Relaxed structures: C2/c Cs2PaF7(20-1) on P4/mbm RbAlF4(111)

1 cell of Cs2PaF7(20-1) on 1 of RbAlF4(111), with [010] along [1-10]; the film is strained by −0.7% and −3.0% in the plane and +1.7% along its normal. The learned potential PET-MAD placed the film on the substrate, for up to three pairs of terminations. DFT then relaxed up to 6 Å on each side of the interface, with the rest of the substrate held and the rest of the film rigid, and the same atoms of each slab alone.

The interface (12 Al, 12 Cs, 90 F, 6 Pa and 12 Rb atoms), relaxed in r2SCAN+rVV10:
132
Lattice="7.1764 0 0 3.5882 7.192 0 0 0 53.76" pbc="T T F"
F 3.168 2.94 7.331
F 7.287 0.338 7.692
F 3.515 0.286 7.8
F 5.417 1.895 8.331
Rb 9.058 5.467 8.352
Al 3.567 1.844 8.621
Rb 5.392 5.494 8.589
Al 7.163 1.701 8.714
F 7.271 3.421 8.766
F 1.749 1.639 9.105
F 3.712 3.252 9.722
F 3.941 0.827 10.21
F 6.785 1.049 10.301
F 3.545 5.74 10.797
F 7.179 5.605 10.892
F 1.781 0.13 11.48
Rb 1.812 3.577 11.715
Rb 5.376 3.641 11.842
Al 7.181 7.164 11.758
Al 10.755 7.176 11.798
F 8.972 6.981 12.109
F 3.588 1.496 12.667
F 7.176 1.496 12.667
F 3.937 6.266 13.343
F 6.828 6.266 13.343
F 3.588 3.843 14.018
F 7.176 3.843 14.018
F 8.97 5.545 14.596
Rb 1.794 1.775 14.898
Rb 5.382 1.775 14.898
Al 3.588 5.371 14.898
Al 7.176 5.371 14.898
F 5.382 5.197 15.2
F 3.588 6.898 15.777
F 7.176 6.898 15.777
F 3.239 4.476 16.453
F 7.525 4.476 16.453
F 3.588 2.053 17.128
F 7.176 2.053 17.128
F 5.382 3.754 17.705
Al 3.588 3.58 18.008
Al 7.176 3.58 18.008
Rb 5.382 7.176 18.008
Rb 8.97 7.176 18.008
F 1.794 3.406 18.31
F 3.588 5.108 18.887
F 7.176 5.108 18.887
F 3.937 2.685 19.562
F 6.828 2.685 19.562
F 3.537 0.275 20.205
F 7.246 0.27 20.269
F 1.795 2.052 20.865
Al 3.592 1.777 21.12
Al 7.174 1.803 21.128
Rb 5.394 5.409 21.135
Rb 8.968 5.428 21.151
F 5.386 1.535 21.391
F 3.669 3.285 22.022
F 7.088 3.344 21.985
F 3.215 0.815 22.638
F 7.555 0.967 22.72
F 3.622 5.707 23.322
F 7.221 5.657 23.56
F 5.387 0.243 23.831
Rb 1.761 3.416 24.079
Al 7.143 0.015 24.251
Al 3.631 0.069 24.289
Rb 5.398 3.637 24.281
F 5.382 7.033 24.627
F 3.59 1.682 24.981
F 7.124 1.513 25.178
F 10.249 6.219 25.714
F 7.681 6.678 25.956
F 7.556 4.234 26.38
F 2.835 3.696 26.75
Cs 1.81 0.9 27.46
Pa 8.976 5.405 27.556
Cs 5.408 3.068 27.953
F 3.92 5.606 28.065
F 5.622 0.253 28.162
F 7.136 5.876 28.599
F 8.159 3.441 28.781
F 9.455 5.141 29.853
F 3.186 2.519 29.953
F 0.76 1.292 30.313
F 6.417 3.234 30.911
Cs 5.049 5.781 30.893
Pa 8.613 3.221 31.04
Cs 5.098 0.614 31.216
F 7.893 5.118 31.804
F 3.074 3.949 32.239
F 2.441 1.341 32.299
F 7.894 2.771 33.215
F 0.084 0.163 33.275
F 6.03 6.185 33.709
Cs 5.259 3.481 34.248
Pa 1.756 0.898 34.452
F 3.964 0.898 34.451
Cs 8.847 5.509 34.655
F 2.441 2.803 35.193
F 7.261 1.634 35.628
F 4.306 6.219 35.688
F 2.441 0.457 36.605
F 6.662 5.042 36.665
F 4.306 3.872 37.1
Cs 5.076 1.167 37.638
Pa 4.99 5.777 37.842
F 9.959 5.776 37.841
Cs 8.664 3.195 38.044
F 0.717 0.489 38.584
F 6.662 6.512 39.019
F 6.029 3.905 39.078
F 4.306 5.334 39.995
F 3.672 2.726 40.055
F 6.03 1.556 40.489
Cs 8.859 6 41.007
Pa 5.337 3.447 41.26
F 7.531 3.466 41.316
Cs 1.664 0.871 41.423
F 5.925 5.359 42.083
F 4.334 1.436 42.435
F 3.598 4.065 42.446
F 6.682 0.172 43.439
F 5.973 2.993 43.474
F 8.019 6.167 43.855
F 2.771 0.932 44.516
Pa 4.976 0.974 44.603
Cs 8.636 3.472 44.594
Cs 5.049 5.627 44.95
F 4.283 2.78 45.604
F 6.771 1.452 45.699
F 8.308 6.963 46.33

The strained slab of C2/c Cs2PaF7(20-1) alone (12 Cs, 42 F and 6 Pa atoms), relaxed in r2SCAN+rVV10:
60
Lattice="7.1764 0 0 3.5882 7.192 0 0 0 33.6" pbc="T T F"
F 9.315 6.701 6.663
F 7.19 5.156 7.263
F 2.44 3.732 7.461
Cs 1.691 0.894 8.047
Cs 5.303 3.09 8.272
Pa 8.959 5.566 8.398
F 3.98 5.589 8.515
F 5.916 0.387 9.084
F 7.916 3.635 9.527
F 7.271 6.393 9.545
F 3.119 2.524 10.48
F 9.585 5.113 10.552
F 0.816 1.25 10.902
Cs 5.101 5.718 11.526
F 6.414 3.134 11.665
Pa 8.605 3.153 11.7
Cs 5.088 0.606 11.923
F 7.905 5.041 12.452
F 2.453 1.265 12.947
F 3.086 3.872 12.887
F 0.096 0.086 13.923
F 7.906 2.694 13.863
F 6.042 6.108 14.357
Cs 5.271 3.405 14.896
Pa 1.768 0.821 15.1
F 3.975 0.822 15.099
Cs 8.859 5.433 15.303
F 2.453 2.726 15.841
F 7.273 1.557 16.276
F 4.318 6.142 16.336
F 2.452 0.38 17.253
F 6.674 4.965 17.313
F 4.318 3.795 17.748
Cs 5.088 1.09 18.286
Pa 5.002 5.7 18.49
F 9.971 5.7 18.489
Cs 8.676 3.118 18.692
F 0.729 0.413 19.232
F 6.041 3.828 19.726
F 6.674 6.435 19.666
F 4.318 5.258 20.643
F 3.684 2.65 20.703
F 6.042 1.48 21.137
Cs 8.871 5.923 21.655
Pa 5.348 3.37 21.908
F 7.543 3.389 21.964
Cs 1.676 0.794 22.071
F 5.937 5.282 22.731
F 4.346 1.359 23.083
F 3.61 3.989 23.094
F 6.694 0.095 24.087
F 5.985 2.917 24.122
F 8.031 6.091 24.503
F 2.783 0.856 25.164
Cs 8.648 3.395 25.242
Pa 4.988 0.897 25.251
Cs 5.061 5.55 25.598
F 6.783 1.376 26.347
F 4.295 2.703 26.252
F 8.32 6.887 26.978
